Relaxed structures: P42/mnm IrO2(110) on R-3m As(0001)

4 cells of IrO2(110) on 7 of As(0001), with [001] along [10-10]; the film is strained by +4.2% and +3.2% in the plane and −1.3% along its normal. The learned potential PET-MAD placed the film on the substrate, for up to three pairs of terminations. DFT then relaxed up to 6 Å on each side of the interface, with the rest of the substrate held and the rest of the film rigid, and the same atoms of each slab alone.

The interface (56 As, 32 Ir and 64 O atoms), relaxed in r2SCAN+rVV10:
152
Lattice="0 6.5218 0 -13.1787 -3.2609 0 0 0 40.32" pbc="T T F"
As -13.174 -3.258 7.229
As -11.291 0.003 7.229
As -7.526 0.003 7.229
As -3.76 0.003 7.229
As -9.409 3.264 7.229
As -5.643 3.264 7.229
As -1.878 3.264 7.229
As -11.292 -2.171 8.523
As -13.175 1.09 8.523
As -9.409 1.09 8.523
As -5.644 1.09 8.523
As -1.879 1.09 8.523
As -7.527 4.351 8.523
As -3.761 4.351 8.523
As -9.413 -1.087 10.821
As -5.647 -1.087 10.821
As -11.295 2.174 10.821
As -7.53 2.174 10.821
As -3.765 2.174 10.821
As 0.001 2.174 10.821
As -1.882 5.435 10.821
As -11.296 0 12.1
As -7.531 0 12.1
As -3.765 0 12.1
As 0 0 12.1
As -9.413 3.261 12.1
As -5.648 3.261 12.1
As -1.883 3.261 12.1
As -11.296 -2.174 14.392
As -9.413 1.087 14.392
As -5.648 1.087 14.392
As -1.883 1.087 14.392
As -7.531 4.348 14.392
As -3.765 4.348 14.392
As 0 4.348 14.392
As -13.176 -1.091 15.689
As -9.413 -1.084 15.691
As -5.654 -1.075 15.691
As -11.313 2.169 15.685
As -7.53 2.191 15.699
As -3.769 2.178 15.695
As -1.875 5.423 15.656
As -3.039 -0.061 18.429
As -0.501 0.214 18.718
As -7.58 0.334 18.723
As -10.284 3.295 18.705
As -1.902 3.285 18.747
As -5.431 3.633 18.702
As -11.004 0.021 18.86
As -13.069 1.258 19.615
As -5.546 1.353 19.72
As -7.393 4.63 19.976
As -9.416 1.463 20.066
As -3.44 4.644 20.052
As -2.208 1.381 20.173
As -10.721 -1.751 20.503
O -12.471 -1.757 21.277
O -12.672 1.511 21.328
O -6.169 4.858 21.34
O -6.282 1.572 21.355
Ir -2.907 4.765 22.444
Ir -9.484 -1.704 22.526
O -8.195 -0.088 22.507
O -4.145 -0.094 22.496
O -1.589 -0.134 22.512
Ir -9.44 1.538 22.479
Ir -2.824 1.504 22.463
O -4.142 3.135 22.512
O -1.585 3.15 22.46
O -8.195 3.196 22.493
Ir -12.72 -0.12 22.574
Ir -6.177 -0.072 22.587
O -10.722 3.141 22.611
Ir -12.737 3.157 22.565
Ir -6.166 3.193 22.578
O -10.712 -0.063 22.668
O -12.738 -1.744 23.733
O -12.832 1.519 23.734
O -6.142 1.562 23.743
O -6.14 4.816 23.742
O -2.818 4.795 24.448
O -9.33 -1.725 24.499
O -9.399 1.546 24.478
O -2.88 1.537 24.456
Ir -9.415 -0.09 25.65
Ir -2.837 -0.094 25.633
Ir -2.839 3.169 25.634
Ir -12.72 -1.733 25.662
O -11.467 -0.099 25.654
O -7.375 -0.082 25.669
O -4.877 -0.088 25.655
O -0.798 -0.095 25.66
Ir -12.731 1.529 25.658
Ir -6.126 1.549 25.666
O -11.466 3.16 25.652
Ir -9.413 3.168 25.652
O -7.375 3.173 25.674
O -4.877 3.179 25.657
O -0.798 3.156 25.66
Ir -6.128 4.808 25.666
O -9.423 -1.723 26.82
O -9.423 1.538 26.82
O -2.834 1.538 26.82
O -2.834 4.799 26.82
O -12.72 -1.722 27.588
O -12.72 1.539 27.588
O -6.131 1.539 27.588
O -6.131 4.8 27.588
Ir -9.426 -1.72 28.777
Ir -12.721 -0.092 28.775
O -10.681 -0.091 28.781
O -8.171 -0.09 28.779
Ir -6.131 -0.092 28.775
O -4.092 -0.091 28.781
O -1.581 -0.09 28.779
Ir -9.426 1.541 28.777
Ir -2.837 1.541 28.777
Ir -12.721 3.168 28.775
O -10.681 3.17 28.781
O -8.171 3.17 28.779
Ir -6.131 3.168 28.775
O -4.092 3.17 28.781
O -1.581 3.17 28.779
Ir -2.837 4.802 28.777
O -12.727 -1.722 29.943
O -12.727 1.538 29.943
O -6.137 1.538 29.943
O -6.137 4.799 29.943
O -9.428 -1.719 30.712
O -9.428 1.542 30.712
O -2.839 1.542 30.712
O -2.839 4.803 30.712
Ir -12.726 -1.717 31.847
Ir -12.726 1.544 31.847
Ir -6.136 1.544 31.847
Ir -6.136 4.805 31.847
Ir -9.429 -0.088 31.94
Ir -2.84 -0.088 31.94
Ir -9.429 3.173 31.94
Ir -2.84 3.173 31.94
O -11.479 -0.088 31.977
O -7.382 -0.089 31.982
O -4.89 -0.088 31.977
O -0.793 -0.089 31.982
O -11.479 3.173 31.977
O -7.382 3.172 31.982
O -4.89 3.173 31.977
O -0.793 3.172 31.982
O -9.438 -1.718 33.045
O -9.438 1.543 33.045
O -2.848 1.543 33.045
O -2.848 4.804 33.045

The strained slab of P42/mnm IrO2(110) alone (32 Ir and 64 O atoms), relaxed in r2SCAN+rVV10:
96
Lattice="0 6.5218 0 -13.1787 -3.2609 0 0 0 25.6" pbc="T T F"
O -12.713 -1.734 6.983
O -12.713 1.526 6.983
O -6.124 1.526 6.983
O -6.124 4.787 6.983
Ir -12.712 -0.104 8.111
O -10.666 -0.104 8.088
O -8.168 -0.104 8.088
Ir -6.122 -0.104 8.111
O -4.077 -0.104 8.088
O -1.579 -0.104 8.088
Ir -12.712 3.157 8.111
O -10.666 3.157 8.089
O -8.168 3.157 8.088
Ir -6.122 3.157 8.111
O -4.077 3.157 8.089
O -1.579 3.157 8.088
Ir -9.417 -1.734 8.189
Ir -9.417 1.527 8.189
Ir -2.828 1.527 8.189
Ir -2.827 4.787 8.189
O -12.711 -1.735 9.308
O -12.711 1.526 9.308
O -6.122 1.526 9.308
O -6.122 4.787 9.308
O -9.417 -1.735 10.081
O -9.417 1.526 10.081
O -2.828 1.526 10.081
O -2.828 4.786 10.081
Ir -12.71 -1.735 11.238
O -11.46 -0.105 11.239
Ir -9.415 -0.105 11.246
O -7.371 -0.105 11.238
O -4.871 -0.105 11.239
Ir -2.826 -0.105 11.246
O -0.782 -0.104 11.238
Ir -12.71 1.526 11.238
Ir -6.121 1.526 11.238
O -11.46 3.156 11.239
Ir -9.415 3.156 11.246
O -7.371 3.156 11.238
O -4.871 3.156 11.239
Ir -2.826 3.156 11.246
O -0.782 3.156 11.238
Ir -6.121 4.787 11.238
O -9.414 -1.736 12.416
O -9.414 1.525 12.416
O -2.825 1.525 12.416
O -2.825 4.786 12.416
O -12.711 -1.735 13.184
O -12.711 1.526 13.184
O -6.121 1.526 13.184
O -6.121 4.787 13.184
Ir -9.417 -1.733 14.373
Ir -12.711 -0.105 14.371
O -10.672 -0.104 14.377
O -8.161 -0.103 14.375
Ir -6.122 -0.105 14.371
O -4.083 -0.104 14.377
O -1.572 -0.103 14.375
Ir -9.417 1.528 14.373
Ir -2.828 1.528 14.373
Ir -12.711 3.156 14.371
O -10.672 3.157 14.377
O -8.161 3.158 14.375
Ir -6.122 3.156 14.371
O -4.083 3.157 14.377
O -1.572 3.158 14.375
Ir -2.828 4.789 14.373
O -12.717 -1.735 15.539
O -12.717 1.526 15.539
O -6.128 1.526 15.539
O -6.128 4.787 15.539
O -9.418 -1.731 16.309
O -9.418 1.529 16.309
O -2.829 1.529 16.309
O -2.829 4.79 16.309
Ir -12.716 -1.73 17.443
Ir -12.716 1.531 17.443
Ir -6.127 1.531 17.443
Ir -6.127 4.792 17.443
Ir -9.42 -0.101 17.536
Ir -2.83 -0.101 17.536
Ir -9.42 3.16 17.536
Ir -2.83 3.16 17.536
O -11.47 -0.101 17.573
O -7.373 -0.102 17.578
O -4.88 -0.101 17.573
O -0.784 -0.102 17.578
O -11.47 3.16 17.573
O -7.373 3.159 17.578
O -4.88 3.16 17.573
O -0.784 3.159 17.578
O -9.428 -1.731 18.642
O -9.428 1.53 18.642
O -2.839 1.53 18.642
O -2.839 4.791 18.642
